Relaxed surfaces of WZr15N16 (Im-3m)

Miller indices refer to the conventional cell with roughly a = 9.1 Å. A slab's termination, or an adsorbate's site, needn't be the most stable one. Unless it was free, the lattice is the bulk crystal's, which may come from another functional.

A (100) slab (32 N, 2 W and 30 Zr atoms), relaxed in r2SCAN with the first 32 atoms held:
64
Lattice="9.135 0 0 0 9.135 0 0 0 21.862" pbc="T T F"
N 0 0 9.778
Zr 2.273 0 9.773
N 4.568 0 9.784
Zr 6.862 0 9.773
Zr 0 2.273 9.773
N 2.284 2.284 9.784
Zr 4.568 2.294 9.794
N 6.851 2.284 9.784
N 0 4.568 9.784
Zr 2.294 4.568 9.794
N 4.568 4.568 9.789
Zr 6.841 4.568 9.794
Zr 4.568 6.841 9.794
Zr 0 6.862 9.773
N 2.284 6.851 9.784
N 6.851 6.851 9.784
Zr 0 0 12.068
N 2.284 0 12.068
Zr 4.568 0 12.068
N 6.851 0 12.068
N 0 2.284 12.068
Zr 2.294 2.294 12.068
N 4.568 2.289 12.068
Zr 6.841 2.294 12.068
Zr 0 4.568 12.068
N 2.289 4.568 12.068
W 4.568 4.568 12.068
N 6.846 4.568 12.068
Zr 2.294 6.841 12.068
N 4.568 6.846 12.068
Zr 6.841 6.841 12.068
N 0 6.851 12.068
N 2.268 0 7.423
N 6.867 0 7.423
N 0 2.268 7.423
N 0 6.867 7.423
N 4.568 2.291 7.465
N 2.291 4.568 7.465
N 6.844 4.568 7.465
N 4.568 6.844 7.465
Zr 4.568 0 7.602
Zr 2.237 2.237 7.604
Zr 6.898 2.237 7.604
Zr 0 4.568 7.602
Zr 4.568 4.568 7.605
Zr 2.237 6.898 7.604
Zr 6.898 6.898 7.604
W 0 0 7.736
Zr 2.299 0 14.248
Zr 6.836 0 14.248
Zr 0 2.299 14.248
Zr 4.568 2.314 14.224
Zr 2.314 4.568 14.224
Zr 6.821 4.568 14.224
Zr 0 6.836 14.248
Zr 4.568 6.821 14.224
N 0 0 14.361
N 4.568 0 14.388
N 2.293 2.293 14.403
N 6.842 2.293 14.403
N 0 4.568 14.388
N 4.568 4.568 14.43
N 2.293 6.842 14.403
N 6.842 6.842 14.403

A (100) slab (32 N, 2 W and 30 Zr atoms), relaxed in r2SCAN with the first 32 atoms held:
64
Lattice="9.135 0 0 0 9.135 0 0 0 21.862" pbc="T T F"
N 2.268 0 6.173
N 6.867 0 6.173
N 0 2.268 6.173
N 4.568 2.291 6.215
N 2.291 4.568 6.215
N 6.844 4.568 6.215
N 4.568 6.844 6.215
N 0 6.867 6.173
Zr 4.568 0 6.352
Zr 2.237 2.237 6.354
Zr 6.898 2.237 6.354
Zr 0 4.568 6.352
Zr 4.568 4.568 6.355
Zr 2.237 6.898 6.354
Zr 6.898 6.898 6.354
W 0 0 6.486
N 0 0 8.528
Zr 2.273 0 8.523
N 4.568 0 8.534
Zr 6.862 0 8.523
Zr 0 2.273 8.523
N 2.284 2.284 8.534
Zr 4.568 2.294 8.544
N 6.851 2.284 8.534
N 0 4.568 8.534
Zr 2.294 4.568 8.544
N 4.568 4.568 8.539
Zr 6.841 4.568 8.544
Zr 4.568 6.841 8.544
Zr 0 6.862 8.523
N 2.284 6.851 8.534
N 6.851 6.851 8.534
Zr 0 0 10.81
N 2.294 0 10.842
Zr 4.568 0 10.789
N 6.841 0 10.842
N 0 2.294 10.842
Zr 2.291 2.291 10.793
Zr 6.844 2.291 10.793
Zr 0 4.568 10.789
N 0 6.841 10.842
Zr 2.291 6.844 10.793
Zr 6.844 6.844 10.793
N 4.568 2.317 10.852
N 2.317 4.568 10.852
N 6.818 4.568 10.852
N 4.568 6.818 10.852
W 4.568 4.568 11.061
Zr 2.272 0 13.002
Zr 6.863 0 13.002
Zr 0 2.272 13.002
Zr 4.568 2.329 13.005
Zr 2.329 4.568 13.005
Zr 6.806 4.568 13.005
Zr 4.568 6.806 13.005
Zr 0 6.863 13.002
N 4.568 0 13.106
N 2.292 2.292 13.15
N 6.843 2.292 13.15
N 0 4.568 13.106
N 2.292 6.843 13.15
N 6.843 6.843 13.15
N 0 0 13.152
N 4.568 4.568 13.347

A (100) slab with H added as an adsorbate (1 H, 32 N, 2 W and 30 Zr atoms), relaxed in r2SCAN with the first 32 atoms held:
65
Lattice="9.135 0 0 0 9.135 0 0 0 21.862" pbc="T T F"
N 4.568 0 6.224
N 2.293 2.293 6.209
N 6.842 2.293 6.209
N 0 4.568 6.224
N 4.568 4.568 6.182
N 2.293 6.842 6.209
N 6.842 6.842 6.209
N 0 0 6.251
Zr 2.299 0 6.364
Zr 6.836 0 6.364
Zr 0 2.299 6.364
Zr 4.568 2.314 6.388
Zr 2.314 4.568 6.388
Zr 6.821 4.568 6.388
Zr 0 6.836 6.364
Zr 4.568 6.821 6.388
Zr 0 0 8.544
N 2.284 0 8.544
Zr 4.568 0 8.544
N 6.851 0 8.544
N 0 2.284 8.544
Zr 2.294 2.294 8.544
N 4.568 2.289 8.544
Zr 6.841 2.294 8.544
Zr 0 4.568 8.544
N 2.289 4.568 8.544
W 4.568 4.568 8.544
N 6.846 4.568 8.544
Zr 2.294 6.841 8.544
N 4.568 6.846 8.544
Zr 6.841 6.841 8.544
N 0 6.851 8.544
N 0 0 10.71
Zr 2.243 0 10.837
Zr 6.892 0 10.837
Zr 0 2.243 10.837
Zr 4.568 2.286 10.82
Zr 2.286 4.568 10.82
Zr 6.849 4.568 10.82
Zr 4.568 6.849 10.82
Zr 0 6.892 10.837
N 4.568 0 10.872
N 2.282 2.282 10.883
N 6.853 2.282 10.883
N 0 4.568 10.872
N 4.568 4.568 10.866
N 2.282 6.853 10.883
N 6.853 6.853 10.883
W 0 0 12.982
Zr 4.568 0 13.031
Zr 2.234 2.234 13.043
Zr 6.902 2.234 13.043
Zr 0 4.568 13.031
Zr 4.568 4.568 13.03
Zr 2.234 6.902 13.043
Zr 6.902 6.902 13.043
N 2.297 0 13.148
N 6.838 0 13.148
N 0 2.297 13.148
N 0 6.838 13.148
N 4.568 2.283 13.152
N 2.283 4.568 13.152
N 6.852 4.568 13.152
N 4.568 6.852 13.152
H 0 0 14.732

A (100) slab with H added as an adsorbate (1 H, 32 N, 2 W and 30 Zr atoms), relaxed in r2SCAN with the first 32 atoms held:
65
Lattice="9.135 0 0 0 9.135 0 0 0 21.862" pbc="T T F"
N 4.568 0 6.224
N 2.293 2.293 6.209
N 6.842 2.293 6.209
N 0 4.568 6.224
N 4.568 4.568 6.182
N 2.293 6.842 6.209
N 6.842 6.842 6.209
N 0 0 6.251
Zr 2.299 0 6.364
Zr 6.836 0 6.364
Zr 0 2.299 6.364
Zr 4.568 2.314 6.388
Zr 2.314 4.568 6.388
Zr 6.821 4.568 6.388
Zr 0 6.836 6.364
Zr 4.568 6.821 6.388
Zr 0 0 8.544
N 2.284 0 8.544
Zr 4.568 0 8.544
N 6.851 0 8.544
N 0 2.284 8.544
Zr 2.294 2.294 8.544
N 4.568 2.289 8.544
Zr 6.841 2.294 8.544
Zr 0 4.568 8.544
N 2.289 4.568 8.544
W 4.568 4.568 8.544
N 6.846 4.568 8.544
Zr 2.294 6.841 8.544
N 4.568 6.846 8.544
Zr 6.841 6.841 8.544
N 0 6.851 8.544
N 0 0 10.751
Zr 2.276 0 10.829
Zr 6.859 0 10.829
Zr 0 2.276 10.829
Zr 4.568 2.318 10.809
Zr 2.318 4.568 10.809
N 4.568 4.568 10.85
Zr 6.817 4.568 10.809
Zr 4.568 6.817 10.809
Zr 0 6.859 10.829
N 4.568 0 10.874
N 2.29 2.29 10.874
N 6.845 2.29 10.874
N 0 4.568 10.874
N 2.29 6.845 10.874
N 6.845 6.845 10.874
W 0 0 12.831
Zr 4.568 0 13.02
Zr 2.238 2.238 13.031
Zr 6.897 2.238 13.031
Zr 0 4.568 13.02
Zr 2.238 6.897 13.031
Zr 6.897 6.897 13.031
N 4.568 2.283 13.11
N 2.283 4.568 13.11
N 6.852 4.568 13.11
N 4.568 6.852 13.11
N 2.262 0 13.174
N 6.873 0 13.174
N 0 2.262 13.174
N 0 6.873 13.174
Zr 4.568 4.568 13.291
H 4.568 4.568 15.213

A (100) slab with N added as an adsorbate (33 N, 2 W and 30 Zr atoms), relaxed in r2SCAN with the first 32 atoms held:
65
Lattice="9.135 0 0 0 9.135 0 0 0 21.862" pbc="T T F"
N 4.568 0 6.224
N 2.293 2.293 6.209
N 6.842 2.293 6.209
N 0 4.568 6.224
N 4.568 4.568 6.182
N 2.293 6.842 6.209
N 6.842 6.842 6.209
N 0 0 6.251
Zr 2.299 0 6.364
Zr 6.836 0 6.364
Zr 0 2.299 6.364
Zr 4.568 2.314 6.388
Zr 2.314 4.568 6.388
Zr 6.821 4.568 6.388
Zr 0 6.836 6.364
Zr 4.568 6.821 6.388
Zr 0 0 8.544
N 2.284 0 8.544
Zr 4.568 0 8.544
N 6.851 0 8.544
N 0 2.284 8.544
Zr 2.294 2.294 8.544
N 4.568 2.289 8.544
Zr 6.841 2.294 8.544
Zr 0 4.568 8.544
N 2.289 4.568 8.544
W 4.568 4.568 8.544
N 6.846 4.568 8.544
Zr 2.294 6.841 8.544
N 4.568 6.846 8.544
Zr 6.841 6.841 8.544
N 0 6.851 8.544
N 0 0 10.833
Zr 2.261 0 10.772
Zr 6.875 0 10.773
Zr 0 2.261 10.772
Zr 4.568 2.301 10.85
Zr 2.301 4.568 10.85
N 4.568 4.568 10.81
Zr 6.835 4.568 10.849
Zr 4.568 6.835 10.849
Zr 0 6.875 10.773
N 4.568 0 10.895
N 2.281 2.281 10.886
N 6.855 2.28 10.887
N 0 4.568 10.895
N 2.28 6.855 10.887
N 6.855 6.855 10.887
Zr 4.568 0.001 13.037
Zr 2.251 2.251 13.04
Zr 6.886 2.25 13.04
Zr 0.001 4.568 13.037
Zr 4.568 4.568 13.029
Zr 2.25 6.886 13.04
Zr 6.886 6.886 13.04
N 2.273 0.001 13.088
N 6.863 0.001 13.087
N 0.001 2.273 13.088
N 0.001 6.863 13.087
N 4.568 2.269 13.181
N 2.269 4.568 13.181
N 6.868 4.568 13.181
N 4.568 6.868 13.181
W 0 0 13.499
N -0.001 -0.001 15.18

A (100) slab (32 N, 2 W and 30 Zr atoms), relaxed in r2SCAN with the first 32 atoms held:
64
Lattice="9.135 0 0 0 9.135 0 0 0 21.862" pbc="T T F"
N 4.568 0 6.224
N 2.293 2.293 6.209
N 6.842 2.293 6.209
N 0 4.568 6.224
N 4.568 4.568 6.182
N 2.293 6.842 6.209
N 6.842 6.842 6.209
N 0 0 6.251
Zr 2.299 0 6.364
Zr 6.836 0 6.364
Zr 0 2.299 6.364
Zr 4.568 2.314 6.388
Zr 2.314 4.568 6.388
Zr 6.821 4.568 6.388
Zr 0 6.836 6.364
Zr 4.568 6.821 6.388
Zr 0 0 8.544
N 2.284 0 8.544
Zr 4.568 0 8.544
N 6.851 0 8.544
N 0 2.284 8.544
Zr 2.294 2.294 8.544
N 4.568 2.289 8.544
Zr 6.841 2.294 8.544
Zr 0 4.568 8.544
N 2.289 4.568 8.544
W 4.568 4.568 8.544
N 6.846 4.568 8.544
Zr 2.294 6.841 8.544
N 4.568 6.846 8.544
Zr 6.841 6.841 8.544
N 0 6.851 8.544
N 0 0 10.749
Zr 2.272 0 10.833
Zr 6.863 0 10.833
Zr 0 2.272 10.833
Zr 4.568 2.285 10.823
Zr 2.285 4.568 10.823
N 4.568 4.568 10.848
Zr 6.85 4.568 10.822
Zr 0 6.863 10.833
Zr 4.568 6.85 10.822
N 4.568 0 10.857
N 2.285 2.285 10.864
N 6.85 2.285 10.864
N 0 4.568 10.857
N 2.285 6.85 10.864
N 6.85 6.85 10.864
W 0 0 12.827
Zr 4.568 0.001 13.025
Zr 2.247 2.247 13.026
Zr 6.889 2.247 13.026
Zr 0.001 4.568 13.025
Zr 4.568 4.568 13.019
Zr 2.247 6.889 13.026
Zr 6.889 6.889 13.026
N 2.257 0.001 13.173
N 6.879 0.001 13.173
N 0.001 2.257 13.173
N 4.568 2.283 13.159
N 2.283 4.568 13.159
N 6.853 4.568 13.159
N 0.001 6.879 13.173
N 4.568 6.853 13.159

A (100) slab (32 N, 2 W and 30 Zr atoms), relaxed in HSE06+D4 with the first 32 atoms held:
64
Lattice="9.135 0 0 0 9.135 0 0 0 21.862" pbc="T T F"
N 4.568 0 6.224
N 2.293 2.293 6.209
N 6.842 2.293 6.209
N 0 4.568 6.224
N 4.568 4.568 6.182
N 2.293 6.842 6.209
N 6.842 6.842 6.209
N 0 0 6.251
Zr 2.299 0 6.364
Zr 6.836 0 6.364
Zr 0 2.299 6.364
Zr 4.568 2.314 6.388
Zr 2.314 4.568 6.388
Zr 6.821 4.568 6.388
Zr 0 6.836 6.364
Zr 4.568 6.821 6.388
Zr 0 0 8.544
N 2.284 0 8.544
Zr 4.568 0 8.544
N 6.851 0 8.544
N 0 2.284 8.544
Zr 2.294 2.294 8.544
N 4.568 2.289 8.544
Zr 6.841 2.294 8.544
Zr 0 4.568 8.544
N 2.289 4.568 8.544
W 4.568 4.568 8.544
N 6.846 4.568 8.544
Zr 2.294 6.841 8.544
N 4.568 6.846 8.544
Zr 6.841 6.841 8.544
N 0 6.851 8.544
N 0 0 10.709
Zr 2.27 0 10.792
N 4.568 0 10.816
Zr 6.865 0 10.792
Zr 0 2.27 10.792
N 2.284 2.284 10.831
Zr 4.568 2.283 10.784
N 6.851 2.284 10.831
N 0 4.568 10.816
Zr 2.283 4.568 10.784
N 4.568 4.568 10.83
Zr 6.852 4.568 10.784
Zr 0 6.865 10.792
N 2.284 6.851 10.831
Zr 4.568 6.852 10.784
N 6.851 6.851 10.831
W 0 0 12.776
Zr 4.568 0 12.962
Zr 2.241 2.241 12.964
Zr 6.894 2.241 12.964
Zr 0 4.568 12.962
Zr 4.568 4.568 12.961
Zr 2.241 6.894 12.964
Zr 6.894 6.894 12.964
N 2.268 0 13.109
N 6.867 0 13.109
N 0 2.268 13.109
N 4.568 2.283 13.097
N 2.283 4.568 13.097
N 6.852 4.568 13.097
N 0 6.867 13.109
N 4.568 6.852 13.097

A (100) slab with H added as an adsorbate (1 H, 32 N, 2 W and 30 Zr atoms), relaxed in HSE06+D4 with the first 32 atoms held:
65
Lattice="9.135 0 0 0 9.135 0 0 0 21.862" pbc="T T F"
N 4.568 0 6.224
N 2.293 2.293 6.209
N 6.842 2.293 6.209
N 0 4.568 6.224
N 4.568 4.568 6.182
N 2.293 6.842 6.209
N 6.842 6.842 6.209
N 0 0 6.251
Zr 2.299 0 6.364
Zr 6.836 0 6.364
Zr 0 2.299 6.364
Zr 4.568 2.314 6.388
Zr 2.314 4.568 6.388
Zr 6.821 4.568 6.388
Zr 0 6.836 6.364
Zr 4.568 6.821 6.388
Zr 0 0 8.544
N 2.284 0 8.544
Zr 4.568 0 8.544
N 6.851 0 8.544
N 0 2.284 8.544
Zr 2.294 2.294 8.544
N 4.568 2.289 8.544
Zr 6.841 2.294 8.544
Zr 0 4.568 8.544
N 2.289 4.568 8.544
W 4.568 4.568 8.544
N 6.846 4.568 8.544
Zr 2.294 6.841 8.544
N 4.568 6.846 8.544
Zr 6.841 6.841 8.544
N 0 6.851 8.544
N 0 0 10.675
Zr 2.24 0 10.795
N 4.568 0 10.832
Zr 6.895 0 10.795
Zr 0 2.24 10.795
N 2.279 2.279 10.849
Zr 4.568 2.288 10.784
N 6.856 2.279 10.849
N 0 4.568 10.832
Zr 2.288 4.568 10.784
N 4.568 4.568 10.842
Zr 6.847 4.568 10.784
Zr 4.568 6.847 10.784
Zr 0 6.895 10.795
N 2.279 6.856 10.849
N 6.856 6.856 10.849
W 0 0 12.91
Zr 4.568 0 12.966
Zr 2.231 2.231 12.979
Zr 6.904 2.231 12.979
Zr 0 4.568 12.966
Zr 4.568 4.568 12.969
Zr 2.231 6.904 12.979
Zr 6.904 6.904 12.979
N 2.309 0 13.085
N 6.826 0 13.085
N 0 2.309 13.085
N 4.568 2.283 13.094
N 2.283 4.568 13.094
N 6.852 4.568 13.094
N 0 6.826 13.085
N 4.568 6.852 13.094
H 0 0 14.659

A (100) slab with N added as an adsorbate (33 N, 2 W and 30 Zr atoms), relaxed in HSE06+D4 with the first 32 atoms held:
65
Lattice="9.135 0 0 0 9.135 0 0 0 21.862" pbc="T T F"
N 4.568 0 6.224
N 2.293 2.293 6.209
N 6.842 2.293 6.209
N 0 4.568 6.224
N 4.568 4.568 6.182
N 2.293 6.842 6.209
N 6.842 6.842 6.209
N 0 0 6.251
Zr 2.299 0 6.364
Zr 6.836 0 6.364
Zr 0 2.299 6.364
Zr 4.568 2.314 6.388
Zr 2.314 4.568 6.388
Zr 6.821 4.568 6.388
Zr 0 6.836 6.364
Zr 4.568 6.821 6.388
Zr 0 0 8.544
N 2.284 0 8.544
Zr 4.568 0 8.544
N 6.851 0 8.544
N 0 2.284 8.544
Zr 2.294 2.294 8.544
N 4.568 2.289 8.544
Zr 6.841 2.294 8.544
Zr 0 4.568 8.544
N 2.289 4.568 8.544
W 4.568 4.568 8.544
N 6.846 4.568 8.544
Zr 2.294 6.841 8.544
N 4.568 6.846 8.544
Zr 6.841 6.841 8.544
N 0 6.851 8.544
Zr 2.262 0 10.734
Zr 6.874 0 10.734
Zr 0 2.262 10.734
Zr 0 6.874 10.734
N 0 0 10.813
N 2.28 2.28 10.848
Zr 4.568 2.31 10.812
N 6.856 2.279 10.849
Zr 2.31 4.568 10.812
N 4.568 4.568 10.79
Zr 6.826 4.568 10.811
Zr 4.568 6.826 10.811
N 2.279 6.856 10.849
N 6.856 6.856 10.849
N 4.568 0 10.856
N 0 4.568 10.856
N 2.297 0.001 13.024
Zr 4.568 0.001 12.975
N 6.839 0.001 13.024
Zr 2.25 2.25 12.975
Zr 6.887 2.25 12.975
N 0.001 2.297 13.024
Zr 0.001 4.568 12.975
Zr 4.568 4.568 12.977
N 0.001 6.839 13.024
Zr 2.25 6.887 12.975
Zr 6.887 6.887 12.975
N 4.568 2.265 13.121
N 2.265 4.568 13.121
N 6.872 4.568 13.121
N 4.568 6.872 13.121
W 0 0 13.392
N -0.001 -0.001 15.068
